Relaxed surfaces of Hf3RbN4 (R-3m)

Miller indices refer to the conventional cell with roughly a = 3.3 Å, c = 36.0 Å. A slab's termination, or an adsorbate's site, needn't be the most stable one. Unless it was free, the lattice is the bulk crystal's, which may come from another functional.

A (0001) slab (6 Hf, 8 N and 2 Rb atoms), relaxed in r2SCAN:
16
Lattice="3.2479 0 0 0 5.6255 0 0 0 27.8925" pbc="T T F"
Rb 0 5.559 8.041
N 1.624 0.916 10.253
N 0 3.776 10.299
Hf 0 1.891 11.146
Hf 1.624 4.682 11.219
N 0 0.007 12.692
N 1.624 2.803 12.671
Hf 1.624 0.938 13.946
Hf 0 3.75 13.946
N 0 1.868 15.2
N 1.624 4.698 15.222
Hf 1.624 2.819 16.674
Hf 0 5.609 16.746
N 1.624 0.96 17.64
N 0 3.725 17.594
Rb 0 1.942 19.851

A (01-18) slab (15 Hf, 20 N and 5 Rb atoms), relaxed in r2SCAN:
40
Lattice="3.2479 0 0 0 14.145 0 0 0 26.285" pbc="T T F"
Rb 1.624 5.665 7.722
N 0 3.032 7.973
Hf 1.624 1.858 8.285
N 0 14.112 8.401
N 0 11.13 8.592
Hf 1.624 12.669 8.604
N 0 8.145 8.706
Hf 1.624 9.468 8.751
N 1.624 1.678 10.362
Rb 0 4.183 10.6
Hf 0 0.391 10.688
N 1.624 12.783 10.688
Hf 0 7.824 10.867
N 1.624 9.549 10.851
Hf 0 11.146 10.897
N 1.624 6.519 11.109
N 0 0.161 12.767
Rb 1.624 2.598 13.142
Hf 1.624 9.67 13.142
N 0 11.306 13.128
Hf 1.624 12.978 13.065
Hf 1.624 6.363 13.22
N 0 8.034 13.157
N 0 5.035 13.518
N 1.624 12.822 15.176
Hf 0 8.195 15.388
N 1.624 9.792 15.434
Hf 0 11.516 15.418
Hf 0 4.805 15.597
N 1.624 6.558 15.597
Rb 0 1.013 15.685
N 1.624 3.517 15.923
Hf 1.624 9.873 17.534
N 0 11.195 17.579
Hf 1.624 6.672 17.681
N 0 8.211 17.693
N 0 5.229 17.884
Hf 1.624 3.338 18
N 0 2.164 18.312
Rb 1.624 13.676 18.563

A (0 1 -1 11) slab (30 Hf, 40 N and 10 Rb atoms), relaxed in r2SCAN:
80
Lattice="3.2479 0 0 0 31.6346 0 0 0 26.563" pbc="T T F"
Rb 0 14.859 6.794
N 1.624 16.325 8.644
N 0 0.248 8.753
Hf 1.624 1.495 8.887
N 0 3.193 8.964
Hf 0 17.626 8.971
N 1.624 19.24 9.125
Hf 1.624 4.704 9.168
N 0 6.156 9.165
N 0 9.231 9.178
Rb 1.624 11.747 9.236
Rb 0 27.796 9.188
Hf 1.624 8.029 9.309
Hf 0 20.734 9.399
N 1.624 22.179 9.431
N 1.624 25.222 9.397
Hf 0 24.02 9.58
N 0 14.203 10.663
Hf 1.624 15.514 10.661
Hf 0 31.202 10.738
N 1.624 29.895 10.85
N 1.624 1.33 11
N 0 17.268 11.031
Hf 0 2.899 11.245
N 1.624 4.527 11.249
N 1.624 7.581 11.346
Hf 1.624 18.839 11.386
Hf 0 6.275 11.491
N 0 20.483 11.477
N 0 23.535 11.622
Hf 1.624 22.221 11.763
Rb 0 9.974 11.953
Rb 1.624 25.972 12.149
Hf 0 13.632 12.689
N 1.624 12.3 12.788
Hf 1.624 29.475 12.894
N 1.624 15.339 12.964
N 0 28.169 13.06
N 0 31.175 13.092
Hf 1.624 1.145 13.281
Hf 0 16.963 13.281
N 0 2.75 13.471
N 0 5.756 13.503
N 1.624 18.586 13.599
Hf 1.624 4.45 13.669
N 1.624 21.625 13.775
Hf 0 20.293 13.874
Rb 1.624 7.953 14.414
Rb 0 23.951 14.61
Hf 1.624 11.704 14.8
N 0 10.39 14.941
N 0 13.442 15.086
Hf 0 27.65 15.072
Hf 1.624 15.086 15.177
N 1.624 26.344 15.217
N 1.624 29.398 15.314
Hf 0 31.026 15.318
N 0 16.657 15.532
N 1.624 0.96 15.563
N 1.624 4.03 15.713
Hf 0 2.723 15.825
Hf 1.624 18.411 15.902
N 0 19.722 15.9
Hf 0 9.905 16.983
N 1.624 11.747 17.132
N 1.624 8.704 17.166
Hf 0 13.191 17.164
Rb 1.624 22.178 17.327
Hf 1.624 25.896 17.254
Rb 0 6.129 17.375
N 1.624 14.685 17.438
N 0 24.694 17.385
N 0 27.769 17.398
Hf 1.624 29.221 17.395
Hf 0 16.299 17.592
N 0 30.732 17.599
Hf 1.624 0.795 17.676
N 0 2.042 17.81
N 1.624 17.6 17.919
Rb 0 19.066 19.769

A (01-15) slab (12 Hf, 16 N and 4 Rb atoms), relaxed in r2SCAN with the first 11 atoms held:
32
Lattice="3.2479 0 0 1.6239 12.8762 0 0 0 26.3418" pbc="T T F"
N 3.248 10.316 11.473
Hf 1.624 8.78 11.88
N 3.248 7.244 12.286
Hf 1.624 5.56 12.634
Rb 1.624 1.83 13.189
N 3.248 4.31 13.152
N 1.624 12.226 13.226
Hf 3.248 10.976 13.745
N 1.624 9.292 14.093
Hf 3.248 7.756 14.499
N 1.624 6.22 14.905
Rb 1.624 2.485 5.966
N 3.248 0.993 7.722
Hf 1.624 0 8.463
N 1.624 11.165 8.968
Hf 3.248 9.785 9.434
N 1.624 8.287 9.694
Rb 3.248 3.016 10.014
Hf 3.248 6.703 10.212
N 1.624 0.371 10.518
N 1.624 5.422 10.5
Hf 1.624 12.064 11.136
Hf 3.248 4.407 15.273
N 1.624 3.262 15.813
N 3.248 11.091 15.879
Hf 1.624 9.817 16.15
Rb 3.248 0.605 16.598
N 3.248 8.249 16.672
Hf 1.624 6.698 16.947
N 3.248 5.392 17.382
Hf 1.624 3.571 17.945
N 3.248 2.595 18.474
